Relaxed point defects in Zn2SnGeP4 (I-4)

Each is one defect in a periodic cell, named by the atoms that it adds and removes. Nearby atoms may have rearranged, and its site needn't be the most stable one. Unless it was free, the lattice is the bulk crystal's, which may come from another functional.

Sn in place of one Ge atom (Ge5P24Sn7Zn12, charge +2), loosely relaxed in r2SCAN:
48
Lattice="2.774 -8.3221 -5.5179 2.774 8.3221 -5.5179 8.3221 -2.774 5.5179" pbc="T T T"
Zn 5.3 -2.54 -8.534
Ge 8.285 -0.043 -8.195
P 6.992 1.435 -6.959
P 4.09 4.136 -7.006
P 4.035 -1.451 -6.945
P 9.621 -1.475 -6.935
P 7.591 -4.681 -6.491
Sn 5.533 -0.03 -5.588
Sn 11.094 -0.012 -5.528
Sn 5.523 -5.67 -5.41
Zn 8.427 -2.741 -5.404
P 3.934 1.34 -4.277
P 7.149 4.259 -4.301
P 4.123 -4.079 -4.096
P 6.924 -1.485 -4.117
P 12.54 -1.462 -4.085
P 9.635 1.489 -4.109
P 4.144 7.006 -4.09
P 9.721 -4.032 -3.958
P 6.942 -7.094 -3.948
Sn 5.548 2.801 -3.196
Zn 8.527 -0.24 -3.031
Zn 8.353 -5.568 -2.763
Zn 2.776 -5.544 -2.793
Ge 5.546 -2.79 -2.762
Zn 2.721 -0.029 -2.783
Ge 11.078 2.772 -2.777
Ge 11.134 -2.721 -2.713
P 6.899 -4.2 -1.499
P 4.273 -1.275 -1.516
P 1.317 1.326 -1.452
P 9.787 4.215 -1.469
P 9.791 -6.902 -1.439
P 9.779 -1.329 -1.432
P 6.29 1.887 -0.992
Zn 5.605 -5.547 -0.108
Sn 2.784 -2.689 -0.122
Zn 11.074 0.065 -0.097
Zn 11.069 -5.582 0.008
Sn 8.312 -2.78 -0.007
Zn 5.454 -0.063 0.101
Sn 8.348 2.886 0.069
P 9.731 -4.265 1.417
P 6.923 -1.283 1.432
P 9.754 1.278 1.418
Zn 5.579 -2.718 2.762
Ge 8.329 0.004 2.779
Zn 8.316 -2.776 5.51

Sn in place of one Ge atom (Ge5P24Sn7Zn12, charge -2), relaxed in r2SCAN:
48
Lattice="2.774 -8.3221 -5.5179 2.774 8.3221 -5.5179 8.3221 -2.774 5.5179" pbc="T T T"
Zn 5.537 -2.696 -8.208
P 7.089 1.387 -7.108
P 9.636 -1.429 -7.015
P 4.101 4.079 -7.002
P 6.966 -4.027 -6.871
P 4.17 -1.306 -6.871
Sn 5.576 -5.555 -5.482
Zn 2.848 -2.733 -5.544
Zn 8.353 -2.744 -5.515
Sn 5.625 0.259 -5.31
P 7.119 -7.027 -4.157
P 7.045 4.09 -4.21
P 4.121 -4.092 -4.077
P 9.665 -4.042 -4.07
P 6.982 -1.546 -4.095
P 12.51 -1.492 -4.095
P 9.631 1.404 -4.117
P 4.141 6.99 -4.11
P 3.697 1.453 -4.042
Ge 5.606 -8.288 -2.88
Zn 2.808 -5.594 -2.814
Zn 8.369 -5.547 -2.765
Ge 5.609 -2.827 -2.774
Zn 8.305 -0.087 -2.815
Sn 5.46 2.717 -2.826
Ge 11.062 2.707 -2.785
Ge 11.119 -2.777 -2.715
Zn 2.644 -0.082 -2.672
P 4.283 -1.361 -1.481
P 9.777 -1.347 -1.464
P 9.775 4.156 -1.461
P 9.843 -6.886 -1.449
P 6.897 -4.236 -1.429
P 1.284 1.319 -1.352
P 6.946 1.256 -1.441
Zn 5.56 -5.617 -0.094
Sn 2.784 -2.77 -0.056
Zn 11.025 0.052 -0.078
Sn 8.342 -8.331 -0.042
Sn 8.353 -2.782 0.016
Zn 5.635 -0.055 -0.035
Zn 11.058 5.503 0.011
Sn 8.321 2.75 0.057
P 9.733 -4.31 1.444
P 6.93 -1.331 1.463
P 9.834 1.315 1.464
Zn 5.554 -2.801 2.732
Ge 8.391 -0.01 2.764

Sn in place of one Ge atom (Ge5P24Sn7Zn12, charge +1, atomic moments summing to 0.5 μB), loosely relaxed in r2SCAN:
48
Lattice="2.774 -8.3221 -5.5179 2.774 8.3221 -5.5179 8.3221 -2.774 5.5179" pbc="T T T"
Zn 5.544 -0.018 -10.99
Zn 5.437 -2.666 -8.382
Zn 5.53 2.789 -8.268
Ge 8.29 -0.013 -8.212
P 4.051 -1.477 -6.965
P 4.06 4.154 -6.987
P 9.614 -1.455 -6.938
P 6.986 1.433 -6.945
Sn 5.538 -0.069 -5.59
Sn 5.466 -5.577 -5.472
Zn 8.445 -2.789 -5.42
P 3.931 1.309 -4.306
P 7.144 4.253 -4.302
P 4.074 -4.056 -4.06
P 6.95 -1.506 -4.117
P 12.537 -1.451 -4.063
P 9.639 1.503 -4.108
P 4.141 6.988 -4.054
P 6.894 -7.027 -3.985
P 9.798 -4.111 -4.043
Sn 5.555 2.754 -3.213
Zn 8.512 -0.204 -3.011
Zn 8.37 -5.549 -2.801
Ge 5.534 -2.779 -2.762
Zn 2.711 -0.019 -2.778
Ge 11.126 -2.763 -2.745
P 6.907 -4.189 -1.516
P 4.268 -1.262 -1.505
P 9.776 -1.345 -1.459
P 9.791 -6.903 -1.449
P 1.292 1.297 -1.42
P 9.803 4.249 -1.45
P 4.728 3.694 -1.059
P 6.245 1.973 -0.989
Zn 5.616 -5.531 -0.12
Sn 2.78 -2.683 -0.106
Zn 11.051 0.041 -0.098
Sn 8.322 -8.329 -0.007
Zn 11.057 -5.562 0.005
Sn 8.29 -2.751 -0.011
Sn 8.454 2.714 0.002
Zn 5.434 0.012 0.083
P 9.715 -4.241 1.405
P 6.894 -1.244 1.418
P 9.868 1.225 1.539
Ge 8.295 -5.513 2.747
Zn 5.576 -2.714 2.766
Ge 8.342 -0.017 2.791

Sn in place of one Ge atom (Ge15P64Sn17Zn32), relaxed in r2SCAN:
128
Lattice="0 -11.0961 -11.0358 -11.0961 0 -11.0358 11.0961 0 -11.0358" pbc="T T T"
P 1.469 -9.667 -29.034
Sn -5.546 -11.093 -27.586
Sn 5.548 -11.095 -27.585
P -1.523 -9.698 -26.236
P 4.109 -9.619 -26.156
P 1.524 -6.937 -26.236
Sn 0.001 -8.318 -24.827
Ge -0.001 -2.775 -24.828
P 6.853 -9.751 -23.515
P -4.236 -9.749 -23.513
P 4.235 -6.889 -23.513
P 1.306 -4.208 -23.507
P 1.393 -9.838 -23.429
P -1.395 -6.799 -23.427
Zn -5.546 -11.092 -22.079
Zn 5.549 -11.093 -22.078
Sn -2.774 -2.773 -22.067
Sn -2.805 -8.312 -22.037
Sn 2.801 -8.325 -22.037
Zn -0.003 -5.518 -22.041
P -6.884 -9.791 -20.634
P -1.341 -9.79 -20.632
P 4.227 -9.799 -20.613
P 9.758 -9.791 -20.637
P -4.23 -6.839 -20.612
P 1.339 -6.847 -20.629
P 6.883 -6.847 -20.633
P -1.347 -4.231 -20.612
P 4.213 -4.244 -20.632
P 1.338 -1.301 -20.634
Ge -2.775 -11.092 -19.309
Zn -5.55 -8.323 -19.309
Zn 0.001 -8.322 -19.309
Zn 5.547 -8.315 -19.309
Ge -2.778 -5.546 -19.303
Ge 2.775 -5.544 -19.31
Zn 0.004 -2.772 -19.313
P -4.082 -9.662 -17.992
P 1.469 -9.665 -17.992
P 7.001 -9.668 -18.013
P -7.004 -6.968 -18.015
P -1.465 -6.979 -17.992
P 4.082 -6.975 -17.992
P 9.632 -6.974 -17.999
P -4.082 -4.114 -17.989
P 1.468 -4.113 -17.994
P 7.019 -4.115 -17.994
P -1.474 -1.445 -18.016
P 4.082 -1.43 -17.995
Zn -8.294 -8.32 -16.595
Zn -2.774 -8.32 -16.557
Zn 2.775 -8.32 -16.558
Zn 8.294 -8.317 -16.596
Zn -2.772 -2.773 -16.56
Zn 2.774 -2.771 -16.558
Sn -0.007 -0.023 -16.58
Sn -5.55 -5.546 -16.55
Sn 0 -5.544 -16.55
Sn 5.549 -5.542 -16.549
P -1.435 -9.621 -15.114
P 4.112 -9.623 -15.114
P -4.114 -7.019 -15.114
P 1.437 -7.017 -15.116
P 6.986 -7.019 -15.12
P -6.976 -4.06 -15.117
P -1.436 -4.072 -15.114
P 4.113 -4.069 -15.113
P 9.66 -4.078 -15.115
P -4.117 -1.479 -15.118
P 1.434 -1.466 -15.118
P 6.984 -1.471 -15.114
Zn -2.774 -11.094 -13.794
Ge -5.552 -8.319 -13.796
Ge 0.002 -8.32 -13.795
Ge 5.55 -8.32 -13.797
Zn -8.3 -5.515 -13.794
Zn -2.774 -5.547 -13.794
Zn 2.775 -5.544 -13.794
Zn 8.292 -5.523 -13.794
Ge -5.545 -2.771 -13.798
Ge -0.003 -2.767 -13.795
Ge 5.548 -2.77 -13.79
Zn -2.795 -0.022 -13.796
Zn 2.799 -0.017 -13.798
P 1.308 -9.752 -12.477
P -1.306 -6.889 -12.477
P 4.242 -6.89 -12.479
P -4.241 -4.204 -12.479
P 1.306 -4.201 -12.481
P 6.844 -4.195 -12.473
P -6.852 -1.342 -12.477
P -1.307 -1.336 -12.472
P 4.25 -1.347 -12.475
P 9.789 -1.343 -12.477
Sn -2.776 -8.319 -11.035
Sn 2.775 -8.319 -11.033
Zn -5.549 -5.547 -11.044
Zn 0 -5.543 -11.044
Zn 5.546 -5.546 -11.042
Sn -8.32 -2.772 -11.033
Sn -2.776 -2.771 -11.034
Sn 2.772 -2.769 -11.035
Zn 0.003 -0.023 -11.009
P 1.337 -6.846 -9.601
P -1.339 -4.242 -9.6
P 4.211 -4.24 -9.604
P -4.21 -1.297 -9.596
P 1.343 -1.312 -9.578
P 6.883 -1.301 -9.601
Zn 0.002 -8.321 -8.278
Ge -2.774 -5.546 -8.281
Ge 2.774 -5.54 -8.287
Zn -5.545 -2.771 -8.275
Zn -0.005 -2.771 -8.276
Zn 5.549 -2.773 -8.277
Ge -8.32 0 -8.281
Ge 2.778 -0.002 -8.269
Ge 8.319 0.001 -8.286
P 1.471 -4.098 -6.977
P -1.468 -1.43 -6.958
P 4.086 -1.433 -6.955
Sn 0.007 -5.52 -5.542
Zn -2.773 -2.772 -5.52
Zn 2.773 -2.771 -5.524
Sn 0.001 0 -5.513
P 1.436 -1.474 -4.077
Zn 2.774 0 -2.757
Zn 0 0.001 -0.006

Sn in place of one Zn atom (Ge6P24Sn7Zn11, charge +2), loosely relaxed in r2SCAN:
48
Lattice="2.774 -8.3221 -5.5179 2.774 8.3221 -5.5179 8.3221 -2.774 5.5179" pbc="T T T"
Zn 5.499 -2.823 -8.235
P 7.032 -4.116 -6.963
P 4.086 -1.434 -6.955
P 9.609 -1.428 -6.961
P 4.066 4.1 -6.954
P 7.016 1.444 -6.944
Sn 5.594 -5.502 -5.47
Zn 2.793 -2.776 -5.521
Zn 8.307 -2.76 -5.518
Sn 5.551 0 -5.512
P 7.006 -7.021 -4.086
P 4.116 -4.066 -4.072
P 9.644 -4.073 -4.091
P 6.981 -1.467 -4.085
P 4.115 1.467 -4.087
P 9.651 1.467 -4.08
P 6.983 4.06 -4.081
P 12.457 -1.39 -4.01
P 4.178 6.931 -4.005
Zn 8.315 -5.534 -2.758
Ge 5.566 -2.77 -2.76
Zn 2.822 -0.054 -2.806
Zn 8.321 -0.015 -2.774
Ge 5.544 2.762 -2.763
Ge 5.573 -8.265 -2.732
Zn 2.819 -5.511 -2.728
Ge 11.056 -2.818 -2.723
P 6.85 1.323 -1.463
P 1.396 1.407 -1.519
P 9.703 4.131 -1.523
P 9.801 -6.87 -1.448
P 6.855 -4.208 -1.445
P 4.259 -1.344 -1.444
P 9.785 -1.343 -1.445
Sn 8.285 -8.271 -0.048
Zn 5.564 -5.537 -0.004
Sn 2.819 -2.819 -0.044
Sn 8.319 -2.78 -0.01
Zn 5.557 -0.005 -0.012
Zn 11.091 -0.028 -0.002
Sn 8.265 2.727 0.032
P 9.764 -4.245 1.419
P 6.881 -1.318 1.427
P 9.759 1.291 1.426
Ge 8.365 -5.581 2.712
Zn 5.49 -2.729 2.712
Ge 8.279 0.024 2.721
Sn 8.32 -2.778 5.513

Sn in place of one Zn atom (Ge6P24Sn7Zn11), relaxed in r2SCAN:
48
Lattice="2.774 -8.3221 -5.5179 2.774 8.3221 -5.5179 8.3221 -2.774 5.5179" pbc="T T T"
Zn 5.555 -2.803 -8.254
Ge 8.408 -0.14 -8.285
P 7.068 -4.142 -6.981
P 4.072 -1.442 -6.971
P 9.706 -1.505 -6.936
P 7.179 1.194 -6.912
P 3.673 4.294 -6.812
Sn 5.606 -5.613 -5.594
Sn 5.483 5.527 -5.569
Zn 2.791 -8.284 -5.476
Zn 8.357 -2.807 -5.514
Sn 5.567 -0.078 -5.506
Sn 11.09 0.019 -5.48
P 4.259 -3.978 -4.314
P 6.962 4.078 -4.151
P 6.995 -7.058 -4.09
P 9.702 -4.077 -4.061
P 7.042 -1.473 -4.074
P 4.152 1.446 -4.102
P 9.62 1.495 -4.075
P 4.116 6.99 -4.07
P 12.596 -1.372 -4.01
Zn 8.325 -5.559 -2.785
Ge 5.593 -2.767 -2.799
Zn 2.77 -0.015 -2.802
Zn 8.33 0.019 -2.752
Ge 5.594 2.774 -2.789
Ge 11.133 -2.738 -2.748
Ge 10.941 2.889 -2.749
Sn 2.972 -5.239 -2.423
P 9.751 -6.914 -1.452
P 6.839 -4.242 -1.477
P 4.224 -1.381 -1.486
P 1.299 1.314 -1.472
P 9.773 -1.354 -1.45
P 6.863 1.339 -1.448
P 9.708 4.321 -1.419
Zn 11.026 -5.525 -0.068
Zn 5.537 -5.563 -0.033
Sn 8.304 -2.801 -0.029
Zn 5.536 -0.021 -0.043
Sn 8.337 2.774 0.001
Zn 10.991 -0.086 0.091
P 9.722 -4.261 1.432
P 6.875 -1.321 1.397
P 9.727 1.288 1.483
Zn 5.524 -2.771 2.701
Ge 8.286 -0.019 2.763

Sn in place of one Zn atom (Ge6P24Sn7Zn11, charge -2), loosely relaxed in r2SCAN:
48
Lattice="2.774 -8.3221 -5.5179 2.774 8.3221 -5.5179 8.3221 -2.774 5.5179" pbc="T T T"
Zn 5.555 -2.814 -8.234
Ge 8.314 0.022 -8.21
Zn 5.543 2.753 -8.241
P 7.028 -4.122 -6.92
P 4.092 -1.422 -6.947
P 9.606 -1.407 -6.907
P 7.006 1.445 -6.913
P 4.1 4.064 -6.931
Sn 5.538 -5.543 -5.466
Zn 2.795 -2.761 -5.503
Zn 8.312 -2.78 -5.461
Sn 5.519 0.02 -5.467
Sn 11.131 -0.02 -5.458
Zn 2.776 2.786 -5.462
Sn 5.585 5.422 -5.467
P 12.562 -1.548 -4.081
P 9.739 1.457 -4.054
P 6.973 -7.005 -4.014
P 4.108 -4.072 -4.025
P 9.632 -4.089 -4.035
P 6.975 -1.441 -4.042
P 4.083 1.465 -4.02
P 7.075 3.984 -3.99
P 4.189 6.927 -4.003
Zn 8.351 -5.553 -2.711
Ge 5.547 -2.753 -2.709
Ge 11.055 -2.771 -2.729
Zn 2.764 -0.009 -2.708
Zn 8.31 0.069 -2.715
Ge 5.55 2.746 -2.707
P 8.894 3.744 -2.62
P 9.826 -6.912 -1.403
P 6.867 -4.199 -1.409
P 4.224 -1.357 -1.373
P 9.78 -1.319 -1.402
P 1.294 1.319 -1.35
P 6.849 1.377 -1.339
Sn 10.795 4.951 -0.269
Sn 8.466 3.001 -0.08
Zn 5.616 -5.593 0.009
Zn 5.517 0.054 0.007
Sn 8.333 -2.781 0.061
P 6.981 -1.155 1.413
P 9.799 -4.237 1.452
P 9.757 1.348 1.453
Zn 5.599 -2.392 2.756
Ge 8.424 0.045 2.797
Ge 8.338 -5.452 2.871

Sn in place of one Zn atom (Ge6P24Sn7Zn11, charge -4), loosely relaxed in r2SCAN:
48
Lattice="2.774 -8.3221 -5.5179 2.774 8.3221 -5.5179 8.3221 -2.774 5.5179" pbc="T T T"
Zn 5.514 -2.76 -8.196
P 6.997 1.388 -6.994
P 4.043 4.081 -7.019
P 7.014 -4.078 -6.869
P 4.013 -1.401 -6.884
P 9.611 -1.428 -6.912
Sn 5.386 -5.784 -5.757
Zn 8.282 -2.73 -5.453
Sn 5.532 0.005 -5.472
Zn 8.299 2.712 -5.517
Sn 5.523 5.483 -5.489
P 12.613 -1.603 -4.216
P 4.324 1.826 -4.208
P 6.987 -6.955 -4.078
P 4.155 -4.123 -4.101
P 9.57 1.317 -4.089
P 7.086 4.133 -4.057
P 9.621 -3.97 -3.983
P 6.922 -1.472 -3.996
P 4.123 6.991 -4.045
P 2.597 1.617 -2.973
Zn 2.76 -5.591 -2.871
Ge 5.61 -8.321 -2.782
Ge 10.949 2.677 -2.787
Zn 8.302 -5.504 -2.719
Ge 5.485 -2.839 -2.716
Ge 11.079 -2.622 -2.667
Zn 8.234 -0.025 -2.657
Ge 5.665 2.933 -2.678
Zn 2.33 -0.538 -2.39
P 9.761 -6.86 -1.469
P 9.758 4.186 -1.464
P 6.833 -4.206 -1.381
P 4.235 -1.4 -1.394
P 6.857 1.414 -1.362
P 9.657 -1.347 -1.306
Sn 0.543 0.36 -0.6
Sn 8.392 -8.342 -0.005
Zn 11.078 -5.615 0.018
Zn 5.509 0.039 0.012
Zn 10.939 0.146 -0.038
Sn 8.217 -2.737 0.148
Sn 8.314 2.883 0.133
P 9.593 -4.41 1.409
P 6.821 -1.214 1.509
P 9.695 1.364 1.51
Zn 5.571 -2.701 2.792
Ge 8.417 -0.165 2.96

Sn in place of one Zn atom (Ge6P24Sn7Zn11, charge -3, atomic moments summing to 0.5 μB), loosely relaxed in r2SCAN:
48
Lattice="2.774 -8.3221 -5.5179 2.774 8.3221 -5.5179 8.3221 -2.774 5.5179" pbc="T T T"
Zn 5.595 -2.743 -8.322
Ge 8.314 -0.06 -8.253
Zn 5.588 2.739 -8.193
P 7.025 -4.097 -6.943
P 4.108 -1.443 -6.941
P 9.635 -1.372 -6.867
P 7.051 1.385 -6.939
P 4.128 4.055 -6.938
Zn 2.814 -2.76 -5.474
Zn 8.358 -2.797 -5.463
Sn 5.536 0.007 -5.475
Zn 2.784 2.791 -5.467
Sn 5.518 5.497 -5.461
Sn 5.588 -5.535 -5.446
Sn 11.167 -0.023 -5.376
P 6.85 3.784 -4.151
P 4.075 7.074 -4.17
P 6.994 -7.024 -3.996
P 4.128 -4.09 -4.007
P 9.656 -4.122 -4.027
P 12.584 -1.55 -3.984
P 6.978 -1.47 -4.042
P 4.019 1.381 -4.028
P 9.736 1.441 -4
P 8.614 3.894 -2.96
Zn 8.373 -5.567 -2.688
Ge 5.569 -2.779 -2.691
Ge 11.054 -2.786 -2.7
Zn 2.743 -0.079 -2.684
Zn 8.305 0.03 -2.707
Ge 5.445 2.662 -2.704
Ge 11.016 2.886 -2.551
P 9.854 -6.915 -1.367
P 6.891 -4.21 -1.383
P 9.765 -1.351 -1.363
P 1.36 1.364 -1.369
P 6.837 1.362 -1.357
P 4.265 -1.374 -1.345
Sn 10.547 5.184 -0.511
Sn 8.469 3.042 -0.203
Zn 5.674 -5.682 -0.023
Zn 5.563 0.037 0.048
Sn 8.332 -2.805 0.135
P 9.782 1.411 1.403
P 9.778 -4.308 1.5
P 7.039 -1.128 1.479
Ge 8.501 0.111 2.786
Zn 5.944 -2.252 3.143

Sn in place of one Zn atom (Ge6P24Sn7Zn11, charge -1, atomic moments summing to 0.5 μB), loosely relaxed in r2SCAN:
48
Lattice="2.774 -8.3221 -5.5179 2.774 8.3221 -5.5179 8.3221 -2.774 5.5179" pbc="T T T"
Zn 5.521 -2.804 -8.233
P 7.05 1.407 -7.011
P 7.012 -4.087 -6.871
P 4.092 -1.407 -6.924
P 9.647 -1.448 -6.94
P 4.07 4.087 -6.946
Sn 3.083 -7.876 -5.692
Sn 5.462 -5.672 -5.547
Zn 2.82 -2.818 -5.543
Zn 8.318 -2.744 -5.492
Sn 11.074 0.021 -5.501
Sn 5.558 0.077 -5.48
Zn 8.299 2.761 -5.537
Sn 5.543 5.509 -5.499
P 7.038 -7.021 -4.076
P 4.126 -4.088 -4.068
P 9.626 -4.061 -4.055
P 6.959 -1.473 -4.07
P 9.6 1.441 -4.065
P 6.962 4.046 -4.066
P 12.43 -1.437 -3.971
P 4.005 1.483 -4.016
P 4.135 6.986 -4.046
Ge 5.615 -8.327 -2.772
Zn 2.795 -5.532 -2.751
Zn 2.784 -0.337 -2.811
Ge 11.055 2.717 -2.755
Zn 8.327 -5.556 -2.728
Ge 5.553 -2.806 -2.75
Ge 11.034 -2.791 -2.683
Zn 8.265 -0.018 -2.736
Ge 5.477 2.802 -2.725
P 2.079 1.805 -2.393
P 6.822 1.375 -1.456
P 9.805 4.218 -1.465
P 9.8 -6.906 -1.427
P 6.861 -4.222 -1.424
P 4.272 -1.395 -1.401
P 9.741 -1.343 -1.399
Sn 8.3 -2.782 0.045
Zn 5.559 0.021 -0.02
Zn 11.047 0.019 0.008
Sn 8.294 2.841 -0.013
P 9.699 -4.375 1.385
P 6.855 -1.305 1.425
P 9.71 1.38 1.387
Zn 5.54 -2.778 2.74
Ge 8.322 0 2.71

Sn in place of one Zn atom (Ge6P24Sn7Zn11, charge +1, atomic moments summing to 0.5 μB), relaxed in r2SCAN:
48
Lattice="2.774 -8.3221 -5.5179 2.774 8.3221 -5.5179 8.3221 -2.774 5.5179" pbc="T T T"
Zn 5.545 -2.794 -8.269
Ge 8.397 -0.101 -8.293
Sn 5.59 2.841 -8.139
P 7.04 -4.12 -6.973
P 9.673 -1.502 -6.956
P 4.075 -1.44 -6.967
P 7.173 1.258 -6.886
P 3.86 4.262 -6.864
Sn 5.595 -5.599 -5.569
Zn 8.338 -2.799 -5.513
Sn 5.54 -0.051 -5.488
P 4.203 -4.007 -4.207
P 6.994 -7.043 -4.084
P 9.669 -4.093 -4.073
P 7.013 -1.48 -4.074
P 12.5 -1.485 -4.117
P 4.131 1.465 -4.09
P 9.648 1.476 -4.069
P 6.977 4.083 -4.113
P 4.107 7.008 -4.067
Zn 8.318 -5.557 -2.776
Zn 2.779 -0.006 -2.785
Zn 8.316 0.013 -2.754
Ge 5.571 2.778 -2.774
Ge 5.587 -2.761 -2.745
Ge 11.077 -2.783 -2.738
P 9.777 -6.898 -1.456
P 4.243 -1.346 -1.458
P 1.308 1.327 -1.466
P 6.857 -4.227 -1.45
P 9.782 -1.339 -1.447
P 6.86 1.346 -1.448
P 9.739 4.277 -1.432
Sn 8.29 -8.295 -0.024
Zn 5.57 -5.532 0.013
Zn 11.033 -5.522 -0.04
Sn 8.314 -2.774 -0.01
Sn 2.767 -2.749 0.005
Zn 0.036 -0.002 -0.012
Zn 5.56 -0.002 -0.02
Sn 8.326 2.778 -0.004
Zn 11.034 -0.044 0.054
P 9.737 -4.239 1.437
P 6.885 -1.307 1.42
P 9.738 1.306 1.455
Zn 5.55 -2.77 2.723
Ge 8.226 -5.455 2.751
Ge 8.31 -0.009 2.754
